Relaxed crystal structures

Zr15WO32 (P1), relaxed in r2SCAN:
{"group": "P1", "cell": {"a": 8.538, "b": 8.527, "c": 9.544, "alpha": 110.78, "beta": 108.1, "gamma": 104.69}, "sites": [["W", "1a", 0.17, 0.912, 0.0393], ["Zr", "1a", 0.8341, 0.0895, 0.9658], ["Zr", "1a", 0.3741, 0.8839, 0.7191], ["Zr", "1a", 0.6247, 0.1178, 0.2839], ["Zr", "1a", 0.666, 0.9098, 0.5332], ["Zr", "1a", 0.3338, 0.0908, 0.4669], ["Zr", "1a", 0.8775, 0.8834, 0.2143], ["Zr", "1a", 0.1242, 0.1149, 0.7851], ["Zr", "1a", 0.6663, 0.4089, 0.0332], ["Zr", "1a", 0.333, 0.5918, 0.9657], ["Zr", "1a", 0.8776, 0.3867, 0.7191], ["Zr", "1a", 0.1244, 0.617, 0.2827], ["Zr", "1a", 0.1664, 0.4094, 0.5333], ["Zr", "1a", 0.8341, 0.5916, 0.4667], ["Zr", "1a", 0.3765, 0.3819, 0.2165], ["Zr", "1a", 0.6244, 0.6177, 0.783], ["O", "1a", 0.6326, 0.3464, 0.236], ["O", "1a", 0.3669, 0.6537, 0.7643], ["O", "1a", 0.6094, 0.6477, 0.0141], ["O", "1a", 0.3894, 0.353, 0.9859], ["O", "1a", 0.4036, 0.8721, 0.1071], ["O", "1a", 0.5891, 0.1323, 0.8887], ["O", "1a", 0.7558, 0.0483, 0.1368], ["O", "1a", 0.2416, 0.9488, 0.8632], ["O", "1a", 0.1326, 0.3509, 0.7398], ["O", "1a", 0.8692, 0.6548, 0.2635], ["O", "1a", 0.1101, 0.6465, 0.5136], ["O", "1a", 0.8896, 0.3526, 0.4854], ["O", "1a", 0.9104, 0.8684, 0.6092], ["O", "1a", 0.0878, 0.1309, 0.3913], ["O", "1a", 0.256, 0.0504, 0.6402], ["O", "1a", 0.7376, 0.9459, 0.3562], ["O", "1a", 0.1334, 0.8461, 0.2303], ["O", "1a", 0.8698, 0.1545, 0.7665], ["O", "1a", 0.1135, 0.141, 0.0184], ["O", "1a", 0.8913, 0.8511, 0.9826], ["O", "1a", 0.9121, 0.3673, 0.1116], ["O", "1a", 0.0871, 0.641, 0.8925], ["O", "1a", 0.2562, 0.5493, 0.1372], ["O", "1a", 0.7433, 0.4506, 0.8622], ["O", "1a", 0.6315, 0.8461, 0.7352], ["O", "1a", 0.3663, 0.1531, 0.2662], ["O", "1a", 0.6121, 0.1484, 0.516], ["O", "1a", 0.3883, 0.8541, 0.4852], ["O", "1a", 0.4113, 0.368, 0.612], ["O", "1a", 0.5879, 0.6318, 0.3882], ["O", "1a", 0.7552, 0.5485, 0.6369], ["O", "1a", 0.2432, 0.4498, 0.3612]]}

Zr15TcO32 (P1), relaxed in r2SCAN:
{"group": "P1", "cell": {"a": 8.532, "b": 8.608, "c": 9.504, "alpha": 110.82, "beta": 107.51, "gamma": 105.41}, "sites": [["Tc", "1a", 0.1767, 0.8867, 0.0405], ["Zr", "1a", 0.8383, 0.0938, 0.9668], ["Zr", "1a", 0.3753, 0.8848, 0.7246], ["Zr", "1a", 0.6247, 0.1184, 0.2811], ["Zr", "1a", 0.6614, 0.903, 0.5274], ["Zr", "1a", 0.3341, 0.0919, 0.4702], ["Zr", "1a", 0.8793, 0.8845, 0.2143], ["Zr", "1a", 0.1191, 0.1138, 0.7851], ["Zr", "1a", 0.6693, 0.4101, 0.0339], ["Zr", "1a", 0.3364, 0.584, 0.9648], ["Zr", "1a", 0.8727, 0.3778, 0.7133], ["Zr", "1a", 0.1269, 0.6163, 0.2852], ["Zr", "1a", 0.167, 0.4086, 0.5338], ["Zr", "1a", 0.8338, 0.5918, 0.4668], ["Zr", "1a", 0.3715, 0.3756, 0.212], ["Zr", "1a", 0.628, 0.6194, 0.7828], ["O", "1a", 0.6327, 0.3463, 0.237], ["O", "1a", 0.3658, 0.6507, 0.7638], ["O", "1a", 0.6146, 0.6497, 0.0131], ["O", "1a", 0.3936, 0.3552, 0.9855], ["O", "1a", 0.411, 0.8669, 0.1037], ["O", "1a", 0.5884, 0.1314, 0.8944], ["O", "1a", 0.7627, 0.0511, 0.1399], ["O", "1a", 0.2321, 0.9453, 0.8693], ["O", "1a", 0.1317, 0.3454, 0.7385], ["O", "1a", 0.8702, 0.6564, 0.2644], ["O", "1a", 0.1109, 0.6465, 0.5162], ["O", "1a", 0.8893, 0.3496, 0.4834], ["O", "1a", 0.9089, 0.8677, 0.6071], ["O", "1a", 0.0899, 0.1284, 0.3957], ["O", "1a", 0.2625, 0.0519, 0.6472], ["O", "1a", 0.7345, 0.9438, 0.3533], ["O", "1a", 0.1371, 0.8435, 0.2327], ["O", "1a", 0.8578, 0.1474, 0.7552], ["O", "1a", 0.1088, 0.1765, 0.0138], ["O", "1a", 0.906, 0.8624, 0.9882], ["O", "1a", 0.912, 0.3716, 0.1113], ["O", "1a", 0.0885, 0.627, 0.8902], ["O", "1a", 0.2691, 0.5616, 0.1469], ["O", "1a", 0.7412, 0.4476, 0.8586], ["O", "1a", 0.6325, 0.8465, 0.7393], ["O", "1a", 0.3575, 0.1444, 0.2547], ["O", "1a", 0.6072, 0.147, 0.5094], ["O", "1a", 0.3896, 0.8551, 0.4908], ["O", "1a", 0.4139, 0.3699, 0.6102], ["O", "1a", 0.5868, 0.627, 0.3911], ["O", "1a", 0.7619, 0.5504, 0.6405], ["O", "1a", 0.2388, 0.4458, 0.3591]]}

Zr15NbO32 (P1), relaxed in r2SCAN:
{"group": "P1", "cell": {"a": 8.532, "b": 8.555, "c": 9.548, "alpha": 110.94, "beta": 107.89, "gamma": 104.78}, "sites": [["Nb", "1a", 0.1705, 0.9112, 0.0348], ["Zr", "1a", 0.8345, 0.0897, 0.9658], ["Zr", "1a", 0.3763, 0.8834, 0.7173], ["Zr", "1a", 0.6257, 0.1175, 0.2838], ["Zr", "1a", 0.6666, 0.9093, 0.5318], ["Zr", "1a", 0.3333, 0.0902, 0.4661], ["Zr", "1a", 0.8792, 0.883, 0.214], ["Zr", "1a", 0.1233, 0.1176, 0.7836], ["Zr", "1a", 0.6661, 0.4089, 0.0331], ["Zr", "1a", 0.3329, 0.5916, 0.9671], ["Zr", "1a", 0.8765, 0.3854, 0.7181], ["Zr", "1a", 0.1238, 0.6169, 0.2829], ["Zr", "1a", 0.1667, 0.4093, 0.5333], ["Zr", "1a", 0.8337, 0.5912, 0.4667], ["Zr", "1a", 0.3759, 0.382, 0.2165], ["Zr", "1a", 0.6237, 0.6173, 0.7833], ["O", "1a", 0.6328, 0.3462, 0.2364], ["O", "1a", 0.3665, 0.6545, 0.7648], ["O", "1a", 0.6099, 0.6479, 0.0142], ["O", "1a", 0.3895, 0.3534, 0.9859], ["O", "1a", 0.4063, 0.8703, 0.1115], ["O", "1a", 0.5878, 0.1306, 0.8909], ["O", "1a", 0.7583, 0.0486, 0.1374], ["O", "1a", 0.24, 0.95, 0.8641], ["O", "1a", 0.133, 0.3496, 0.7386], ["O", "1a", 0.868, 0.6536, 0.2628], ["O", "1a", 0.1104, 0.6473, 0.5144], ["O", "1a", 0.8898, 0.3528, 0.4855], ["O", "1a", 0.9114, 0.8687, 0.6096], ["O", "1a", 0.0884, 0.1313, 0.3915], ["O", "1a", 0.2584, 0.0511, 0.6411], ["O", "1a", 0.7407, 0.9469, 0.3574], ["O", "1a", 0.1345, 0.8462, 0.2348], ["O", "1a", 0.8676, 0.1538, 0.7642], ["O", "1a", 0.1118, 0.1452, 0.0149], ["O", "1a", 0.8912, 0.8482, 0.9806], ["O", "1a", 0.9117, 0.3676, 0.1098], ["O", "1a", 0.0858, 0.6348, 0.8951], ["O", "1a", 0.2585, 0.5505, 0.1396], ["O", "1a", 0.7385, 0.4465, 0.859], ["O", "1a", 0.632, 0.8463, 0.7356], ["O", "1a", 0.3665, 0.1515, 0.2633], ["O", "1a", 0.6109, 0.1469, 0.514], ["O", "1a", 0.3896, 0.8534, 0.4864], ["O", "1a", 0.4111, 0.3685, 0.6101], ["O", "1a", 0.5882, 0.6313, 0.3888], ["O", "1a", 0.7571, 0.5498, 0.6383], ["O", "1a", 0.2418, 0.4489, 0.3604]]}

Zr15OsO32 (P1), relaxed in r2SCAN:
{"group": "P1", "cell": {"a": 8.546, "b": 8.611, "c": 9.498, "alpha": 110.85, "beta": 107.41, "gamma": 105.54}, "sites": [["Os", "1a", 0.1756, 0.8852, 0.0427], ["Zr", "1a", 0.8382, 0.0943, 0.9665], ["Zr", "1a", 0.3751, 0.8852, 0.7279], ["Zr", "1a", 0.6246, 0.1159, 0.2786], ["Zr", "1a", 0.6594, 0.9016, 0.5263], ["Zr", "1a", 0.3333, 0.0909, 0.4718], ["Zr", "1a", 0.8803, 0.8844, 0.2148], ["Zr", "1a", 0.1175, 0.1129, 0.7847], ["Zr", "1a", 0.6689, 0.4102, 0.0341], ["Zr", "1a", 0.3377, 0.5854, 0.966], ["Zr", "1a", 0.8706, 0.3763, 0.7122], ["Zr", "1a", 0.1265, 0.6159, 0.2863], ["Zr", "1a", 0.1663, 0.408, 0.5339], ["Zr", "1a", 0.833, 0.591, 0.4668], ["Zr", "1a", 0.3699, 0.3756, 0.211], ["Zr", "1a", 0.6277, 0.6192, 0.7824], ["O", "1a", 0.6302, 0.3448, 0.2377], ["O", "1a", 0.3642, 0.649, 0.7631], ["O", "1a", 0.615, 0.6504, 0.0129], ["O", "1a", 0.3941, 0.3569, 0.9865], ["O", "1a", 0.415, 0.8687, 0.0973], ["O", "1a", 0.5889, 0.1313, 0.8969], ["O", "1a", 0.769, 0.0544, 0.1433], ["O", "1a", 0.2329, 0.9483, 0.8719], ["O", "1a", 0.1308, 0.3476, 0.7408], ["O", "1a", 0.8682, 0.6554, 0.265], ["O", "1a", 0.1105, 0.6467, 0.517], ["O", "1a", 0.8893, 0.3494, 0.4838], ["O", "1a", 0.9079, 0.8672, 0.6067], ["O", "1a", 0.0901, 0.1275, 0.3993], ["O", "1a", 0.2645, 0.0536, 0.65], ["O", "1a", 0.7326, 0.9417, 0.3521], ["O", "1a", 0.135, 0.8419, 0.2347], ["O", "1a", 0.8544, 0.1459, 0.7527], ["O", "1a", 0.1071, 0.1822, 0.0128], ["O", "1a", 0.9067, 0.8619, 0.9882], ["O", "1a", 0.9115, 0.3729, 0.1105], ["O", "1a", 0.0856, 0.6291, 0.8936], ["O", "1a", 0.2724, 0.566, 0.15], ["O", "1a", 0.738, 0.4451, 0.8568], ["O", "1a", 0.6318, 0.8464, 0.7405], ["O", "1a", 0.3485, 0.1368, 0.2471], ["O", "1a", 0.6049, 0.147, 0.5067], ["O", "1a", 0.3897, 0.8556, 0.4928], ["O", "1a", 0.4137, 0.3698, 0.6081], ["O", "1a", 0.5857, 0.6255, 0.3928], ["O", "1a", 0.7629, 0.5507, 0.6416], ["O", "1a", 0.236, 0.4435, 0.3576]]}

Zr15MoO32 (P1), relaxed in r2SCAN:
{"group": "P1", "cell": {"a": 8.539, "b": 8.528, "c": 9.543, "alpha": 110.78, "beta": 108.13, "gamma": 104.68}, "sites": [["Mo", "1a", 0.1708, 0.9115, 0.039], ["Zr", "1a", 0.8344, 0.0892, 0.966], ["Zr", "1a", 0.3744, 0.8838, 0.7189], ["Zr", "1a", 0.6247, 0.1178, 0.284], ["Zr", "1a", 0.6662, 0.9098, 0.5333], ["Zr", "1a", 0.3335, 0.0905, 0.4665], ["Zr", "1a", 0.8773, 0.8831, 0.2143], ["Zr", "1a", 0.1245, 0.115, 0.7852], ["Zr", "1a", 0.6663, 0.4088, 0.0332], ["Zr", "1a", 0.3329, 0.592, 0.9658], ["Zr", "1a", 0.8775, 0.3863, 0.719], ["Zr", "1a", 0.1243, 0.617, 0.2826], ["Zr", "1a", 0.1664, 0.4093, 0.5332], ["Zr", "1a", 0.8342, 0.5917, 0.4668], ["Zr", "1a", 0.3765, 0.3819, 0.2165], ["Zr", "1a", 0.6246, 0.6176, 0.7831], ["O", "1a", 0.6327, 0.3464, 0.236], ["O", "1a", 0.3672, 0.6537, 0.7642], ["O", "1a", 0.6096, 0.6476, 0.014], ["O", "1a", 0.3895, 0.3531, 0.9859], ["O", "1a", 0.405, 0.8719, 0.1073], ["O", "1a", 0.589, 0.1321, 0.8886], ["O", "1a", 0.7555, 0.0482, 0.1368], ["O", "1a", 0.2413, 0.9487, 0.8627], ["O", "1a", 0.1326, 0.3506, 0.7394], ["O", "1a", 0.869, 0.6545, 0.2636], ["O", "1a", 0.1102, 0.6464, 0.5137], ["O", "1a", 0.8896, 0.3528, 0.4856], ["O", "1a", 0.9105, 0.8684, 0.6097], ["O", "1a", 0.0877, 0.1312, 0.3906], ["O", "1a", 0.2558, 0.0501, 0.6397], ["O", "1a", 0.7383, 0.9464, 0.3569], ["O", "1a", 0.1331, 0.8465, 0.2317], ["O", "1a", 0.87, 0.1546, 0.7668], ["O", "1a", 0.1137, 0.1409, 0.0183], ["O", "1a", 0.8914, 0.8521, 0.9832], ["O", "1a", 0.9122, 0.3671, 0.1119], ["O", "1a", 0.0878, 0.6405, 0.8921], ["O", "1a", 0.2558, 0.5489, 0.1369], ["O", "1a", 0.7439, 0.4508, 0.8624], ["O", "1a", 0.6316, 0.8461, 0.7353], ["O", "1a", 0.367, 0.153, 0.2657], ["O", "1a", 0.6122, 0.1482, 0.516], ["O", "1a", 0.3885, 0.854, 0.4853], ["O", "1a", 0.4114, 0.3678, 0.612], ["O", "1a", 0.588, 0.6319, 0.388], ["O", "1a", 0.7552, 0.5483, 0.6369], ["O", "1a", 0.2439, 0.4502, 0.3616]]}

Zr15IrO32 (P1), relaxed in r2SCAN:
{"group": "P1", "cell": {"a": 8.545, "b": 8.61, "c": 9.494, "alpha": 110.74, "beta": 107.3, "gamma": 105.73}, "sites": [["Ir", "1a", 0.177, 0.8852, 0.0421], ["Zr", "1a", 0.8386, 0.0941, 0.9667], ["Zr", "1a", 0.3755, 0.8844, 0.7273], ["Zr", "1a", 0.6249, 0.1166, 0.2794], ["Zr", "1a", 0.6595, 0.901, 0.5256], ["Zr", "1a", 0.3339, 0.0911, 0.4716], ["Zr", "1a", 0.8805, 0.8848, 0.2139], ["Zr", "1a", 0.1173, 0.1129, 0.7841], ["Zr", "1a", 0.669, 0.4098, 0.0339], ["Zr", "1a", 0.3379, 0.585, 0.9655], ["Zr", "1a", 0.8714, 0.3768, 0.7133], ["Zr", "1a", 0.1267, 0.6152, 0.2851], ["Zr", "1a", 0.166, 0.4071, 0.5332], ["Zr", "1a", 0.8338, 0.5916, 0.467], ["Zr", "1a", 0.3702, 0.3748, 0.2114], ["Zr", "1a", 0.6279, 0.6186, 0.7816], ["O", "1a", 0.6317, 0.3458, 0.2386], ["O", "1a", 0.3637, 0.6477, 0.7617], ["O", "1a", 0.6155, 0.6508, 0.012], ["O", "1a", 0.3947, 0.3563, 0.9868], ["O", "1a", 0.4153, 0.8701, 0.0946], ["O", "1a", 0.588, 0.1297, 0.8994], ["O", "1a", 0.7718, 0.0575, 0.1459], ["O", "1a", 0.2261, 0.9416, 0.8678], ["O", "1a", 0.1318, 0.3469, 0.7409], ["O", "1a", 0.8688, 0.6555, 0.2641], ["O", "1a", 0.1105, 0.646, 0.5157], ["O", "1a", 0.8897, 0.3493, 0.4847], ["O", "1a", 0.908, 0.8681, 0.6037], ["O", "1a", 0.0897, 0.1257, 0.4014], ["O", "1a", 0.267, 0.0546, 0.6522], ["O", "1a", 0.7287, 0.9383, 0.3488], ["O", "1a", 0.1362, 0.8418, 0.2324], ["O", "1a", 0.8543, 0.1451, 0.7522], ["O", "1a", 0.1079, 0.1822, 0.0121], ["O", "1a", 0.9073, 0.8645, 0.9887], ["O", "1a", 0.9121, 0.3735, 0.1077], ["O", "1a", 0.087, 0.6254, 0.8967], ["O", "1a", 0.2767, 0.5681, 0.1524], ["O", "1a", 0.7335, 0.4412, 0.8537], ["O", "1a", 0.6321, 0.8466, 0.7406], ["O", "1a", 0.3504, 0.1382, 0.251], ["O", "1a", 0.6057, 0.1469, 0.507], ["O", "1a", 0.3895, 0.8554, 0.4929], ["O", "1a", 0.4141, 0.3702, 0.6056], ["O", "1a", 0.5854, 0.6241, 0.3956], ["O", "1a", 0.768, 0.5541, 0.645], ["O", "1a", 0.2326, 0.4405, 0.3549]]}

Zr15TaO32 (P1), relaxed in r2SCAN:
{"group": "P1", "cell": {"a": 8.523, "b": 8.551, "c": 9.544, "alpha": 110.92, "beta": 107.81, "gamma": 104.78}, "sites": [["Ta", "1a", 0.1688, 0.9116, 0.0368], ["Zr", "1a", 0.834, 0.0899, 0.9651], ["Zr", "1a", 0.3757, 0.8833, 0.718], ["Zr", "1a", 0.6257, 0.117, 0.2834], ["Zr", "1a", 0.6664, 0.9094, 0.5315], ["Zr", "1a", 0.3334, 0.0902, 0.4667], ["Zr", "1a", 0.8799, 0.8832, 0.2132], ["Zr", "1a", 0.1228, 0.1173, 0.7838], ["Zr", "1a", 0.666, 0.409, 0.0332], ["Zr", "1a", 0.333, 0.5918, 0.967], ["Zr", "1a", 0.8768, 0.3861, 0.718], ["Zr", "1a", 0.1237, 0.6167, 0.283], ["Zr", "1a", 0.1667, 0.409, 0.5335], ["Zr", "1a", 0.8338, 0.5912, 0.4667], ["Zr", "1a", 0.3762, 0.3825, 0.2167], ["Zr", "1a", 0.6234, 0.6172, 0.7833], ["O", "1a", 0.6326, 0.3462, 0.2368], ["O", "1a", 0.3663, 0.6544, 0.7652], ["O", "1a", 0.6097, 0.648, 0.0146], ["O", "1a", 0.3893, 0.353, 0.9859], ["O", "1a", 0.4041, 0.8704, 0.1112], ["O", "1a", 0.5873, 0.1306, 0.8912], ["O", "1a", 0.7581, 0.047, 0.1362], ["O", "1a", 0.2387, 0.9485, 0.8656], ["O", "1a", 0.1329, 0.3505, 0.7395], ["O", "1a", 0.8689, 0.6539, 0.2625], ["O", "1a", 0.1106, 0.6476, 0.5149], ["O", "1a", 0.8898, 0.3519, 0.4845], ["O", "1a", 0.9109, 0.8686, 0.6092], ["O", "1a", 0.0891, 0.1311, 0.3926], ["O", "1a", 0.2584, 0.051, 0.6421], ["O", "1a", 0.7406, 0.9467, 0.3568], ["O", "1a", 0.1355, 0.8452, 0.2317], ["O", "1a", 0.8674, 0.1538, 0.7642], ["O", "1a", 0.1116, 0.1437, 0.015], ["O", "1a", 0.8916, 0.8449, 0.9767], ["O", "1a", 0.9115, 0.3671, 0.1096], ["O", "1a", 0.0857, 0.6373, 0.896], ["O", "1a", 0.2581, 0.5501, 0.1393], ["O", "1a", 0.7386, 0.4467, 0.8592], ["O", "1a", 0.6313, 0.8462, 0.7353], ["O", "1a", 0.3644, 0.15, 0.2619], ["O", "1a", 0.611, 0.1472, 0.514], ["O", "1a", 0.3889, 0.8533, 0.4864], ["O", "1a", 0.4113, 0.3684, 0.6101], ["O", "1a", 0.5879, 0.6314, 0.3884], ["O", "1a", 0.7563, 0.5488, 0.6373], ["O", "1a", 0.2412, 0.4484, 0.36]]}

Zr15TaO32 (P1), relaxed in PBE0:
{"group": "P1", "cell": {"a": 8.5, "b": 8.524, "c": 9.526, "alpha": 110.79, "beta": 107.79, "gamma": 104.91}, "sites": [["Ta", "1a", 0.1692, 0.9112, 0.0365], ["Zr", "1a", 0.8339, 0.0904, 0.9654], ["Zr", "1a", 0.3754, 0.8838, 0.7179], ["Zr", "1a", 0.6261, 0.117, 0.2835], ["Zr", "1a", 0.6665, 0.9089, 0.5314], ["Zr", "1a", 0.3334, 0.0909, 0.4666], ["Zr", "1a", 0.8794, 0.8837, 0.2136], ["Zr", "1a", 0.1235, 0.117, 0.7837], ["Zr", "1a", 0.6662, 0.4087, 0.0329], ["Zr", "1a", 0.3328, 0.5923, 0.9672], ["Zr", "1a", 0.8765, 0.3861, 0.7185], ["Zr", "1a", 0.1241, 0.6164, 0.2827], ["Zr", "1a", 0.1666, 0.4086, 0.5332], ["Zr", "1a", 0.8337, 0.5918, 0.4668], ["Zr", "1a", 0.3759, 0.3826, 0.2168], ["Zr", "1a", 0.6237, 0.617, 0.7828], ["O", "1a", 0.6336, 0.3476, 0.2378], ["O", "1a", 0.3658, 0.6531, 0.7635], ["O", "1a", 0.6096, 0.6472, 0.0129], ["O", "1a", 0.3895, 0.354, 0.9872], ["O", "1a", 0.4059, 0.8714, 0.1091], ["O", "1a", 0.5876, 0.1298, 0.8937], ["O", "1a", 0.7627, 0.0516, 0.1401], ["O", "1a", 0.2363, 0.9472, 0.8622], ["O", "1a", 0.1335, 0.3511, 0.7403], ["O", "1a", 0.8682, 0.6529, 0.2613], ["O", "1a", 0.1103, 0.6467, 0.5134], ["O", "1a", 0.8901, 0.3532, 0.4865], ["O", "1a", 0.9112, 0.8696, 0.6065], ["O", "1a", 0.0887, 0.1301, 0.3949], ["O", "1a", 0.2621, 0.0541, 0.6443], ["O", "1a", 0.7371, 0.9441, 0.3543], ["O", "1a", 0.1356, 0.8469, 0.2341], ["O", "1a", 0.8671, 0.1526, 0.7629], ["O", "1a", 0.1114, 0.1439, 0.0141], ["O", "1a", 0.8898, 0.8462, 0.9792], ["O", "1a", 0.9116, 0.3685, 0.1065], ["O", "1a", 0.0854, 0.6345, 0.8978], ["O", "1a", 0.2621, 0.5532, 0.1423], ["O", "1a", 0.7343, 0.4433, 0.8558], ["O", "1a", 0.6318, 0.8475, 0.7365], ["O", "1a", 0.3659, 0.1504, 0.262], ["O", "1a", 0.6108, 0.1461, 0.5126], ["O", "1a", 0.3891, 0.8542, 0.4873], ["O", "1a", 0.4111, 0.3692, 0.607], ["O", "1a", 0.5879, 0.6305, 0.3915], ["O", "1a", 0.7604, 0.5521, 0.6404], ["O", "1a", 0.2375, 0.4456, 0.3572]]}

Zr15ReO32 (P1), relaxed in r2SCAN:
{"group": "P1", "cell": {"a": 8.537, "b": 8.611, "c": 9.507, "alpha": 110.81, "beta": 107.48, "gamma": 105.46}, "sites": [["Re", "1a", 0.1757, 0.8867, 0.0416], ["Zr", "1a", 0.838, 0.0946, 0.9668], ["Zr", "1a", 0.3749, 0.8852, 0.7254], ["Zr", "1a", 0.6246, 0.1182, 0.2807], ["Zr", "1a", 0.6606, 0.9029, 0.5274], ["Zr", "1a", 0.3342, 0.0925, 0.4713], ["Zr", "1a", 0.8789, 0.885, 0.2152], ["Zr", "1a", 0.1183, 0.1135, 0.7847], ["Zr", "1a", 0.6691, 0.4105, 0.0339], ["Zr", "1a", 0.3361, 0.5837, 0.9645], ["Zr", "1a", 0.8724, 0.3777, 0.7131], ["Zr", "1a", 0.1266, 0.6163, 0.2857], ["Zr", "1a", 0.1665, 0.4087, 0.5339], ["Zr", "1a", 0.8333, 0.5918, 0.4669], ["Zr", "1a", 0.371, 0.3761, 0.2119], ["Zr", "1a", 0.6276, 0.6194, 0.7826], ["O", "1a", 0.6319, 0.3462, 0.2373], ["O", "1a", 0.3653, 0.6504, 0.7636], ["O", "1a", 0.6146, 0.6502, 0.0131], ["O", "1a", 0.3936, 0.356, 0.9859], ["O", "1a", 0.412, 0.8674, 0.1028], ["O", "1a", 0.5883, 0.1317, 0.895], ["O", "1a", 0.7638, 0.0518, 0.1406], ["O", "1a", 0.2317, 0.9454, 0.8693], ["O", "1a", 0.1316, 0.3448, 0.7383], ["O", "1a", 0.8696, 0.6566, 0.2646], ["O", "1a", 0.1104, 0.6465, 0.5163], ["O", "1a", 0.889, 0.3495, 0.4833], ["O", "1a", 0.9082, 0.8676, 0.6069], ["O", "1a", 0.0899, 0.1284, 0.3963], ["O", "1a", 0.2628, 0.0525, 0.6478], ["O", "1a", 0.7344, 0.944, 0.3536], ["O", "1a", 0.1368, 0.8433, 0.2331], ["O", "1a", 0.8565, 0.147, 0.7544], ["O", "1a", 0.108, 0.1788, 0.0132], ["O", "1a", 0.9071, 0.863, 0.9889], ["O", "1a", 0.9116, 0.3722, 0.1112], ["O", "1a", 0.0871, 0.6257, 0.8886], ["O", "1a", 0.2697, 0.5631, 0.1477], ["O", "1a", 0.7402, 0.4473, 0.8582], ["O", "1a", 0.6325, 0.8468, 0.7399], ["O", "1a", 0.3549, 0.1435, 0.2535], ["O", "1a", 0.606, 0.1467, 0.5083], ["O", "1a", 0.3893, 0.8553, 0.4914], ["O", "1a", 0.4136, 0.3702, 0.6099], ["O", "1a", 0.5863, 0.627, 0.3915], ["O", "1a", 0.7616, 0.5505, 0.6405], ["O", "1a", 0.2378, 0.4455, 0.3588]]}
